Relaxed structures: I4/mmm Y2BiO2(001) on P6/mmm LaZn5(10-10)

8 cells of Y2BiO2(001) on 5 of LaZn5(10-10), with [1-10] along [1-210]; the film is strained by −0.8% and −4.1% in the plane and +2.2% along its normal. The learned potential PET-MAD placed the film on the substrate, for up to three pairs of terminations. DFT then relaxed up to 6 Å on each side of the interface, with the rest of the substrate held and the rest of the film rigid, and the same atoms of each slab alone.

The interface (16 Bi, 15 La, 32 O, 32 Y and 75 Zn atoms), relaxed in r2SCAN+rVV10:
170
Lattice="0 5.4098 0 -20.9146 0 0 0 0 40.32" pbc="T T F"
La -16.734 2.705 7.174
La -12.551 2.705 7.174
La -8.368 2.705 7.174
La -4.185 2.705 7.174
La -0.002 2.705 7.174
Zn -18.827 0.001 7.263
Zn -14.644 0.001 7.263
Zn -10.461 0.001 7.263
Zn -6.278 0.001 7.263
Zn -2.095 0.001 7.263
Zn -16.735 0.002 8.713
Zn -12.553 0.002 8.713
Zn -8.37 0.002 8.713
Zn -4.187 0.002 8.713
Zn -0.004 0.002 8.713
Zn -18.827 1.387 9.486
Zn -14.644 1.387 9.486
Zn -10.461 1.387 9.486
Zn -6.278 1.387 9.486
Zn -2.095 1.387 9.486
Zn -18.826 4.02 9.482
Zn -14.643 4.02 9.482
Zn -10.46 4.02 9.482
Zn -6.278 4.02 9.482
Zn -2.095 4.02 9.482
Zn -16.735 2.704 10.271
Zn -12.552 2.704 10.271
Zn -8.369 2.704 10.271
Zn -4.186 2.704 10.271
Zn -0.003 2.704 10.271
La -16.73 0 11.802
La -12.547 0 11.802
La -8.364 0 11.802
La -4.181 0 11.802
La 0.001 0 11.802
Zn -18.826 2.702 11.809
Zn -14.643 2.702 11.809
Zn -10.46 2.702 11.809
Zn -6.277 2.702 11.809
Zn -2.094 2.702 11.809
Zn -16.732 2.705 13.327
Zn -12.549 2.705 13.327
Zn -8.366 2.705 13.327
Zn -4.183 2.705 13.327
Zn 0 2.705 13.327
Zn -18.823 1.353 14.108
Zn -14.64 1.353 14.108
Zn -10.457 1.353 14.108
Zn -6.274 1.353 14.108
Zn -2.091 1.353 14.108
Zn -18.823 4.057 14.108
Zn -14.64 4.057 14.108
Zn -10.457 4.057 14.108
Zn -6.274 4.057 14.108
Zn -2.091 4.057 14.108
Zn -16.732 0 14.882
Zn -12.549 0.032 14.892
Zn -8.366 0.016 14.885
Zn -4.183 5.391 14.885
Zn 0.001 5.377 14.891
La -16.732 2.704 16.362
La -8.367 2.728 16.379
La -4.183 2.678 16.379
La 0 2.656 16.405
La -12.549 2.752 16.408
Zn -14.649 0.081 16.489
Zn -10.453 0.112 16.482
Zn -18.816 5.33 16.488
Zn -2.095 5.295 16.478
Zn -6.274 5.407 16.492
Zn -12.533 0.124 18.405
Zn -0.018 5.282 18.411
Zn -16.731 0 18.535
Zn -8.389 0.075 18.464
Zn -4.159 5.327 18.465
Zn -18.816 1.328 18.627
Zn -2.089 1.287 18.571
Zn -14.647 4.082 18.624
Zn -10.46 4.117 18.578
Zn -6.3 1.392 18.745
Zn -6.247 4.012 18.752
Zn -14.6 1.471 18.919
Zn -18.864 3.939 18.909
Zn -10.479 1.51 19.104
Zn -2.072 3.894 19.111
Zn -4.176 2.442 19.414
Zn -16.734 2.709 19.362
Zn -8.368 2.951 19.413
Zn 0 2.257 19.521
Zn -12.552 3.155 19.533
Y -12.785 1.236 21.745
Y -7.575 1.303 21.738
Y -18.049 1.395 21.738
Y -2.321 1.468 21.749
Y -15.385 3.981 21.739
Y -20.652 4.143 21.747
Y -4.949 4.082 21.739
Y -10.204 3.915 21.75
O -3.644 0.062 22.8
O -14.102 2.609 22.848
O -6.262 2.692 22.813
O -19.334 2.768 22.845
O -8.879 5.322 22.798
O -16.718 5.393 22.765
O -19.333 0.057 22.875
O -1.035 0.089 22.855
O -11.491 2.579 22.898
O -8.877 2.614 22.905
O -16.718 2.688 22.896
O -3.646 2.769 22.905
O -1.032 2.801 22.898
O -14.103 5.322 22.874
O -11.488 5.292 22.858
O -6.262 5.397 22.874
Y -10.177 1.237 24.025
Y -15.42 1.29 24.004
Y -20.638 1.423 24.024
Y -4.954 1.372 24.004
Y -12.799 3.957 24.025
Y -7.57 4.012 24.004
Y -18.016 4.087 24.003
Y -2.346 4.145 24.025
Bi -18.026 1.338 26.267
Bi -12.797 1.338 26.267
Bi -7.569 1.338 26.267
Bi -2.34 1.338 26.267
Bi -20.64 4.043 26.267
Bi -15.412 4.043 26.267
Bi -10.183 4.043 26.267
Bi -4.954 4.043 26.267
Y -20.644 1.337 28.521
Y -15.416 1.337 28.521
Y -10.187 1.337 28.521
Y -4.958 1.337 28.521
Y -18.03 4.042 28.521
Y -12.801 4.042 28.521
Y -7.573 4.042 28.521
Y -2.344 4.042 28.521
O -19.334 2.688 29.636
O -16.721 2.689 29.636
O -14.106 2.688 29.636
O -11.492 2.689 29.636
O -8.877 2.688 29.636
O -6.263 2.689 29.636
O -3.648 2.688 29.636
O -1.034 2.689 29.636
O -19.335 5.394 29.636
O -16.72 5.393 29.636
O -14.106 5.394 29.636
O -11.491 5.393 29.636
O -8.877 5.394 29.636
O -6.263 5.393 29.636
O -3.649 5.394 29.636
O -1.034 5.393 29.636
Y -18.028 1.334 30.807
Y -12.799 1.334 30.807
Y -7.571 1.334 30.807
Y -2.342 1.334 30.807
Y -20.642 4.039 30.807
Y -15.414 4.039 30.807
Y -10.185 4.039 30.807
Y -4.956 4.039 30.807
Bi -20.644 1.343 33.268
Bi -15.415 1.343 33.268
Bi -10.187 1.343 33.268
Bi -4.958 1.343 33.268
Bi -18.03 4.048 33.268
Bi -12.801 4.048 33.268
Bi -7.572 4.048 33.268
Bi -2.344 4.048 33.268

The strained slab of I4/mmm Y2BiO2(001) alone (16 Bi, 32 O and 32 Y atoms), relaxed in r2SCAN+rVV10:
80
Lattice="0 5.4098 0 -20.9146 0 0 0 0 25.6" pbc="T T F"
Y -18.024 1.335 7.082
Y -12.796 1.335 7.082
Y -7.567 1.335 7.082
Y -2.338 1.335 7.082
Y -20.639 4.039 7.082
Y -15.41 4.039 7.082
Y -10.181 4.039 7.082
Y -4.953 4.04 7.082
O -19.332 2.687 8.132
O -16.717 2.687 8.132
O -14.103 2.687 8.132
O -11.489 2.687 8.132
O -8.875 2.687 8.132
O -6.26 2.687 8.132
O -3.646 2.687 8.132
O -1.031 2.687 8.132
O -19.331 5.392 8.132
O -16.718 5.392 8.132
O -14.103 5.392 8.132
O -11.489 5.392 8.132
O -8.874 5.392 8.132
O -6.26 5.392 8.132
O -3.646 5.392 8.132
O -1.032 5.392 8.132
Y -20.639 1.334 9.364
Y -15.41 1.335 9.364
Y -10.182 1.334 9.364
Y -4.953 1.335 9.364
Y -18.025 4.039 9.364
Y -12.796 4.039 9.364
Y -7.567 4.039 9.364
Y -2.339 4.039 9.364
Bi -18.026 1.334 11.495
Bi -12.797 1.334 11.495
Bi -7.568 1.334 11.495
Bi -2.34 1.334 11.495
Bi -20.64 4.039 11.495
Bi -15.411 4.039 11.495
Bi -10.183 4.039 11.495
Bi -4.954 4.039 11.495
Y -20.644 1.334 13.748
Y -15.415 1.334 13.748
Y -10.187 1.334 13.748
Y -4.958 1.334 13.748
Y -18.03 4.039 13.748
Y -12.801 4.039 13.748
Y -7.572 4.039 13.748
Y -2.344 4.039 13.748
O -19.334 2.685 14.863
O -16.72 2.685 14.864
O -14.105 2.685 14.863
O -11.492 2.685 14.864
O -8.877 2.685 14.863
O -6.263 2.685 14.864
O -3.648 2.685 14.863
O -1.034 2.685 14.864
O -19.334 5.39 14.864
O -16.72 5.39 14.863
O -14.106 5.39 14.864
O -11.491 5.39 14.863
O -8.877 5.39 14.864
O -6.262 5.39 14.863
O -3.649 5.39 14.864
O -1.034 5.39 14.863
Y -18.028 1.331 16.035
Y -12.799 1.331 16.035
Y -7.57 1.331 16.035
Y -2.342 1.331 16.035
Y -20.642 4.036 16.035
Y -15.413 4.036 16.035
Y -10.185 4.036 16.035
Y -4.956 4.036 16.035
Bi -20.644 1.34 18.496
Bi -15.415 1.34 18.496
Bi -10.186 1.34 18.496
Bi -4.958 1.34 18.496
Bi -18.029 4.045 18.496
Bi -12.801 4.045 18.496
Bi -7.572 4.045 18.496
Bi -2.343 4.045 18.496

The interface (16 Bi, 15 La, 32 O, 32 Y and 75 Zn atoms), relaxed in r2SCAN+rVV10:
170
Lattice="0 5.4098 0 -20.9146 0 0 0 0 40.32" pbc="T T F"
Zn -16.741 5.402 7.245
Zn -12.558 5.402 7.245
Zn -8.375 5.402 7.245
Zn -4.192 5.402 7.245
Zn -0.009 5.402 7.245
Zn -18.83 1.282 8.014
Zn -14.647 1.282 8.014
Zn -10.464 1.282 8.014
Zn -6.282 1.282 8.014
Zn -2.099 1.282 8.014
Zn -18.829 4.118 8.018
Zn -14.646 4.118 8.018
Zn -10.463 4.118 8.018
Zn -6.28 4.118 8.018
Zn -2.097 4.118 8.018
Zn -16.738 2.699 8.348
Zn -12.555 2.699 8.348
Zn -8.372 2.699 8.348
Zn -4.189 2.699 8.348
Zn -0.006 2.699 8.348
Zn -18.824 2.702 10.191
Zn -14.641 2.702 10.191
Zn -10.458 2.702 10.191
Zn -6.276 2.702 10.191
Zn -2.093 2.702 10.191
La -16.73 5.408 10.227
La -12.547 5.408 10.227
La -8.364 5.408 10.227
La -4.181 5.408 10.227
La 0.002 5.408 10.227
Zn -16.732 2.702 11.76
Zn -12.549 2.702 11.76
Zn -8.366 2.702 11.76
Zn -4.183 2.702 11.76
Zn -0.001 2.702 11.76
Zn -18.823 1.353 12.502
Zn -14.64 1.353 12.502
Zn -10.457 1.353 12.502
Zn -6.274 1.353 12.502
Zn -2.091 1.353 12.502
Zn -18.823 4.057 12.502
Zn -14.64 4.057 12.502
Zn -10.457 4.057 12.502
Zn -6.274 4.057 12.502
Zn -2.091 4.057 12.502
Zn -16.732 0 13.283
Zn -12.549 0 13.283
Zn -8.366 0 13.283
Zn -4.183 0 13.283
Zn 0 0 13.283
Zn -10.447 0.022 14.841
Zn -6.288 0.041 14.843
Zn -2.091 0.001 14.828
La -16.729 2.7 14.842
La -8.368 2.712 14.841
Zn -18.808 5.371 14.843
Zn -14.65 5.389 14.842
La -20.898 2.706 14.859
La -12.549 2.706 14.87
La -4.199 2.706 14.859
Zn -12.548 0.002 16.398
Zn -8.372 0.015 16.439
Zn -4.181 0.005 16.39
Zn -16.725 5.397 16.441
Zn 0 5.407 16.389
Zn -18.812 1.255 17.216
Zn -14.636 1.295 17.214
Zn -2.115 1.339 17.177
Zn -10.429 1.376 17.203
Zn -6.295 1.405 17.206
Zn -18.8 4.01 17.208
Zn -14.667 4.039 17.205
Zn -10.46 4.119 17.213
Zn -2.067 4.074 17.175
Zn -6.285 4.158 17.215
Zn -16.725 2.578 17.938
Zn -8.371 2.838 17.938
Zn -0.009 2.594 17.954
Zn -12.547 2.707 17.962
Zn -4.173 2.821 17.954
Zn -2.091 2.708 19.446
La -12.548 0.003 19.48
La -4.206 0.15 19.48
Zn -18.834 2.583 19.454
Zn -14.623 2.671 19.473
Zn -10.471 2.744 19.473
Zn -6.263 2.831 19.451
La -20.894 5.265 19.477
La -8.36 0.227 19.644
La -16.735 5.187 19.65
Bi -16.588 2.015 21.873
Bi -8.516 3.416 21.88
Bi -11.042 1.208 22.032
Bi -5.994 1.346 22.021
Bi -19.106 4.083 22.023
Bi -14.048 4.203 22.033
Bi -1.099 1.29 22.054
Bi -3.064 4.131 22.051
Y -13.87 1.403 24.211
Y -11.22 4.017 24.214
Y -8.617 1.295 24.272
Y -19.087 1.409 24.266
Y -3.384 1.359 24.331
Y -6.005 4.014 24.263
Y -16.476 4.127 24.271
Y -0.791 4.064 24.334
O -12.546 0.005 25.307
O -20.382 0.033 25.403
O -17.777 0.074 25.404
O -15.155 0.075 25.398
O -20.38 2.722 25.442
O -12.546 2.71 25.373
O -9.932 2.659 25.393
O -7.312 2.661 25.41
O -4.711 2.701 25.438
O -17.778 2.762 25.411
O -15.159 2.762 25.39
O -9.936 5.347 25.401
O -7.313 5.349 25.404
O -4.709 5.39 25.397
O -2.088 0.007 25.486
O -2.088 2.711 25.477
Y -11.252 1.323 26.507
Y -16.46 1.415 26.547
Y -8.629 4.007 26.548
Y -13.84 4.098 26.506
Y -6.019 1.317 26.554
Y -0.766 1.364 26.592
Y -19.071 4.106 26.557
Y -3.412 4.06 26.59
Bi -19.081 1.359 28.768
Bi -13.853 1.359 28.768
Bi -8.624 1.359 28.768
Bi -3.395 1.359 28.768
Bi -16.467 4.064 28.768
Bi -11.238 4.064 28.768
Bi -6.01 4.064 28.768
Bi -0.781 4.064 28.768
Y -16.466 1.359 30.885
Y -11.238 1.359 30.885
Y -6.009 1.359 30.885
Y -0.78 1.359 30.885
Y -19.081 4.063 30.885
Y -13.852 4.063 30.885
Y -8.623 4.063 30.885
Y -3.395 4.063 30.885
O -20.386 0.007 32.126
O -17.77 0.006 32.127
O -15.158 0.007 32.126
O -12.541 0.006 32.127
O -9.929 0.007 32.126
O -7.313 0.006 32.127
O -4.7 0.007 32.126
O -2.084 0.006 32.127
O -20.384 2.711 32.127
O -17.772 2.712 32.126
O -15.156 2.711 32.127
O -12.543 2.712 32.126
O -9.927 2.711 32.127
O -7.315 2.712 32.126
O -4.698 2.711 32.127
O -2.086 2.712 32.126
Y -19.078 1.359 33.162
Y -13.849 1.359 33.162
Y -8.62 1.359 33.162
Y -3.392 1.359 33.162
Y -16.463 4.064 33.162
Y -11.235 4.064 33.162
Y -6.006 4.064 33.162
Y -0.777 4.064 33.162

The strained slab of I4/mmm Y2BiO2(001) alone (16 Bi, 32 O and 32 Y atoms), relaxed in r2SCAN+rVV10:
80
Lattice="0 5.4098 0 -20.9146 0 0 0 0 25.6" pbc="T T F"
Bi -16.47 1.725 7.077
Bi -11.241 1.728 7.077
Bi -6.012 1.725 7.077
Bi -0.783 1.724 7.077
Bi -19.083 3.703 7.065
Bi -13.855 3.705 7.064
Bi -8.625 3.706 7.064
Bi -3.397 3.702 7.064
Y -19.082 1.379 9.601
Y -13.853 1.378 9.601
Y -8.624 1.378 9.601
Y -3.396 1.379 9.601
Y -16.467 4.051 9.602
Y -11.239 4.05 9.602
Y -6.011 4.051 9.602
Y -0.782 4.051 9.602
O -20.389 0.01 10.737
O -17.775 0.01 10.737
O -15.16 0.01 10.738
O -12.546 0.009 10.737
O -9.931 0.009 10.737
O -7.318 0.009 10.737
O -4.703 0.01 10.737
O -2.089 0.01 10.737
O -20.389 2.715 10.77
O -17.775 2.715 10.77
O -15.16 2.715 10.769
O -12.546 2.715 10.77
O -9.931 2.714 10.769
O -7.318 2.714 10.769
O -4.703 2.715 10.77
O -2.089 2.715 10.769
Y -16.468 1.354 11.877
Y -11.239 1.353 11.877
Y -6.01 1.353 11.877
Y -0.782 1.353 11.877
Y -19.082 4.077 11.877
Y -13.853 4.077 11.877
Y -8.625 4.076 11.877
Y -3.396 4.077 11.877
Bi -19.081 1.361 14.119
Bi -13.853 1.361 14.119
Bi -8.624 1.361 14.119
Bi -3.395 1.361 14.119
Bi -16.467 4.066 14.119
Bi -11.238 4.066 14.119
Bi -6.01 4.066 14.119
Bi -0.781 4.066 14.119
Y -16.466 1.36 16.235
Y -11.238 1.36 16.235
Y -6.009 1.36 16.235
Y -0.78 1.36 16.235
Y -19.081 4.065 16.235
Y -13.852 4.065 16.235
Y -8.623 4.065 16.235
Y -3.395 4.065 16.235
O -20.386 0.009 17.477
O -17.77 0.008 17.477
O -15.158 0.009 17.477
O -12.541 0.008 17.477
O -9.929 0.009 17.477
O -7.312 0.008 17.477
O -4.7 0.009 17.477
O -2.084 0.008 17.477
O -20.384 2.713 17.477
O -17.772 2.714 17.477
O -15.155 2.713 17.477
O -12.543 2.714 17.477
O -9.927 2.713 17.477
O -7.315 2.714 17.477
O -4.698 2.713 17.477
O -2.086 2.714 17.477
Y -19.077 1.361 18.512
Y -13.849 1.361 18.512
Y -8.62 1.361 18.512
Y -3.391 1.361 18.512
Y -16.463 4.066 18.512
Y -11.234 4.066 18.512
Y -6.006 4.066 18.512
Y -0.777 4.066 18.512

The interface (16 Bi, 15 La, 32 O, 32 Y and 75 Zn atoms), relaxed in r2SCAN+rVV10:
170
Lattice="0 5.4098 0 -20.9146 0 0 0 0 40.32" pbc="T T F"
Zn -18.828 1.277 6.921
Zn -14.645 1.277 6.921
Zn -10.462 1.277 6.921
Zn -6.279 1.277 6.921
Zn -2.096 1.277 6.921
Zn -18.829 4.127 6.924
Zn -14.646 4.127 6.924
Zn -10.463 4.127 6.924
Zn -6.28 4.127 6.924
Zn -2.097 4.127 6.924
Zn -16.738 2.7 7.274
Zn -12.555 2.7 7.274
Zn -8.372 2.7 7.274
Zn -4.189 2.7 7.274
Zn -0.006 2.7 7.274
La -16.731 5.407 8.934
La -12.548 5.407 8.934
La -8.365 5.407 8.934
La -4.182 5.407 8.934
La 0.001 5.407 8.934
Zn -18.826 2.702 9.095
Zn -14.643 2.702 9.095
Zn -10.46 2.702 9.095
Zn -6.277 2.702 9.095
Zn -2.094 2.702 9.095
Zn -16.734 2.702 10.561
Zn -12.551 2.702 10.561
Zn -8.368 2.702 10.561
Zn -4.185 2.702 10.561
Zn -0.002 2.702 10.561
Zn -18.825 1.341 11.335
Zn -14.642 1.341 11.335
Zn -10.459 1.341 11.335
Zn -6.276 1.341 11.335
Zn -2.093 1.341 11.335
Zn -18.824 4.071 11.329
Zn -14.641 4.071 11.329
Zn -10.458 4.071 11.329
Zn -6.275 4.071 11.329
Zn -2.092 4.071 11.329
Zn -16.732 0 12.075
Zn -12.549 0 12.075
Zn -8.366 0 12.075
Zn -4.183 0 12.075
Zn 0 0 12.075
Zn -18.823 0 13.637
Zn -14.64 0 13.637
Zn -10.457 0 13.637
Zn -6.274 0 13.637
Zn -2.091 0 13.637
La -16.732 2.705 13.637
La -12.549 2.705 13.637
La -8.366 2.705 13.637
La -4.183 2.705 13.637
La 0 2.705 13.637
Zn -12.62 0.007 15.173
Zn -8.295 0.006 15.173
Zn -0.001 0.013 15.203
Zn -16.73 5.409 15.215
Zn -4.186 5.409 15.216
Zn -10.458 1.259 15.804
Zn -10.458 4.1 15.775
Zn -18.819 4.117 16.045
Zn -2.097 4.117 16.045
Zn -14.692 1.299 16.084
Zn -6.226 1.3 16.085
Zn -18.826 1.383 16.064
Zn -2.09 1.383 16.064
Zn -14.65 4.063 16.06
Zn -6.265 4.064 16.065
Zn -12.643 2.595 16.683
Zn -8.276 2.599 16.682
Zn -16.706 2.766 16.834
Zn -4.21 2.766 16.833
Zn -0.001 2.812 16.838
Zn -10.46 2.736 17.714
La -16.787 0.073 18.318
La -4.129 0.073 18.319
La 0 0.118 18.278
La -12.489 5.283 18.286
La -8.431 5.287 18.288
Zn -18.76 2.776 18.521
Zn -2.159 2.776 18.522
Zn -14.282 2.543 18.669
Zn -6.638 2.549 18.664
Zn -11.741 2.473 19.672
Zn -9.184 2.478 19.674
Zn -16.406 2.815 19.723
Zn -4.517 2.813 19.722
Zn -0.004 2.878 19.844
Y -18.363 3.148 21.947
Y -2.566 3.148 21.948
Y -0.008 0.441 22.025
Y -15.738 0.473 21.988
Y -10.464 0.538 21.99
Y -5.192 0.474 21.988
Y -13.128 3.186 22.037
Y -7.802 3.187 22.04
O -19.621 1.793 23.11
O -17.033 1.813 23.091
O -14.422 1.818 23.091
O -6.508 1.818 23.093
O -3.897 1.814 23.091
O -1.309 1.793 23.11
O -11.783 1.855 23.128
O -9.147 1.855 23.13
O -19.618 4.506 23.112
O -17.037 4.518 23.061
O -3.893 4.519 23.061
O -1.312 4.506 23.113
O -14.424 4.551 23.107
O -11.788 4.566 23.068
O -9.143 4.566 23.07
O -6.506 4.552 23.108
Y -18.316 0.451 24.273
Y -13.095 0.485 24.27
Y -7.835 0.486 24.272
Y -2.615 0.452 24.274
Y -15.741 3.179 24.253
Y -10.466 3.224 24.256
Y -5.189 3.18 24.254
Y -0.007 3.153 24.276
Bi -15.694 0.474 26.498
Bi -10.465 0.474 26.498
Bi -5.237 0.474 26.498
Bi -0.008 0.474 26.498
Bi -18.308 3.179 26.498
Bi -13.079 3.179 26.498
Bi -7.851 3.179 26.498
Bi -2.622 3.179 26.498
Y -18.312 0.474 28.752
Y -13.084 0.474 28.752
Y -7.855 0.474 28.752
Y -2.626 0.474 28.752
Y -15.698 3.179 28.752
Y -10.469 3.179 28.752
Y -5.241 3.179 28.752
Y -0.012 3.179 28.752
O -19.617 1.825 29.867
O -17.002 1.825 29.867
O -14.389 1.825 29.867
O -11.774 1.825 29.867
O -9.16 1.825 29.867
O -6.545 1.825 29.867
O -3.931 1.825 29.867
O -1.316 1.825 29.867
O -19.617 4.53 29.867
O -17.003 4.53 29.867
O -14.388 4.53 29.867
O -11.774 4.53 29.867
O -9.159 4.53 29.867
O -6.545 4.53 29.867
O -3.931 4.53 29.867
O -1.317 4.53 29.867
Y -15.696 0.471 31.038
Y -10.467 0.471 31.038
Y -5.239 0.471 31.038
Y -0.01 0.471 31.038
Y -18.31 3.176 31.038
Y -13.082 3.176 31.038
Y -7.853 3.176 31.038
Y -2.624 3.176 31.038
Bi -18.312 0.48 33.499
Bi -13.083 0.48 33.499
Bi -7.855 0.48 33.499
Bi -2.626 0.48 33.499
Bi -15.698 3.184 33.499
Bi -10.469 3.184 33.499
Bi -5.24 3.184 33.499
Bi -0.012 3.184 33.499
